Computed properties of RbSr2TaO5 (Immm)

RbSr2TaO5 was modelled from RbBa2TaO5 (Immm; itself a constructed crystal) by replacing Ba by Sr.

Method
r2SCAN: meta-GGA DFT (VASP), gave the structure
G0W0@HSE06: many-body GW (VASP), at the r2SCAN geometry

Computing times, on virtual CPUs of a shared AMD EPYC server
Method | k-points | One run
r2SCAN (VASP) | 7×7×7 | 3.6 min on 4 CPUs
SCAN (VASP) | 7×7×7 | 5.4 min on 2 CPUs
TASK (VASP) | 7×7×7 | 3.7 min on 2 CPUs
HSE06 (VASP) | 4×4×4 | 17 min on 16 CPUs
G0W0@HSE06 (VASP) | 3×3×3 | 34 min on 16 CPUs
evGW0@r2SCAN (VASP) | 3×3×3 | 11 min on 16 CPUs
G0W0+BSE (VASP) | 6×6×6 | 39 min on 16 CPUs
One run is the wall time to compute the 9-atom cell from scratch, at fixed geometry with those k-points, plus any analysis of its bands, orbitals and charges, which differs between methods. The time of a method with +BSE in its name includes its semilocal bands and screening, but not the run whose gap it borrows.

The G0W0@HSE06 gap is rough, as its basis and k-mesh aren't fully converged. For the thermal conductivity, force constants were fitted to randomly displaced supercells, with k-meshes of their own, for the phonons' Boltzmann equation with three-phonon, four-phonon and isotope scattering. The crystal is perfect, ordered and at its 0 K volume, and conduction and scattering by electrons are left out. With r2SCAN or PBEsol, half of about 90 measured crystals came within a fifth and nine in ten within a factor of 2, not counting the softest and most anharmonic, for which no value is given. Heat that tunnels between modes is added, by Wigner's formula. Where no program gave Born charges under r2SCAN, PBEsol's were used, which in eleven tests changed a value by up to 4%. A learned potential lacks long-range dipole forces, and is typically 10 to 25% from DFT.

Properties
Property | r2SCAN | G0W0@HSE06
Band gap (eV) | 3.88 | 5.73
Formation energy (eV/atom) | −3.022 | n/a
Volume per atom (Å³) | 16.16 | n/a
Mean lattice thermal conductivity at 300 K (W/(m K)) | 4.41 | n/a

In r2SCAN the gap is indirect; the valence edge is mainly O p; the conduction edge is mainly Ta d and O p. The self-consistent evGW0@r2SCAN in the program VASP gives a band gap of 5.51 eV. Excitons were added by the Bethe-Salpeter equation (G0W0+BSE, in VASP), on PBEsol bands moved rigidly to the gap of G0W0@HSE06. In tests, such excitons' binding energies lay up to 35% above those of published calculations. The ions are held still. In a polar crystal their screening weakens the real binding, at times severalfold if it is well under 1 eV. The equation's k-mesh and limited bands can put its refractive index 5% off, or 10% near the absorption edge. Too narrow a borrowed gap puts the excitons too low by as much, and an index too high. In G0W0+BSE, the lowest direct exciton's binding energy is 1.07 eV, the lowest bright exciton's energy is 5.13 eV and the mean refractive index at 589 nm is 1.98. The binding energy counts from the smallest direct gap, and that exciton is dark or weak.

Stability
At 0 K, r2SCAN finds no imaginary vibration at the zone centre.

Structure
data_RbSr2TaO5
_symmetry_space_group_name_H-M 'Immm'
_symmetry_Int_Tables_number 71
_cell_length_a 4.022
_cell_length_b 6.295
_cell_length_c 11.487
_cell_angle_alpha 90
_cell_angle_beta 90
_cell_angle_gamma 90
loop_
_atom_site_label
_atom_site_fract_x
_atom_site_fract_y
_atom_site_fract_z
O1 0 0.5 0
O2 0 0.2141 0.3711
Rb1 0 0 0
Sr1 0 0.5 0.2242
Ta1 0 0 0.5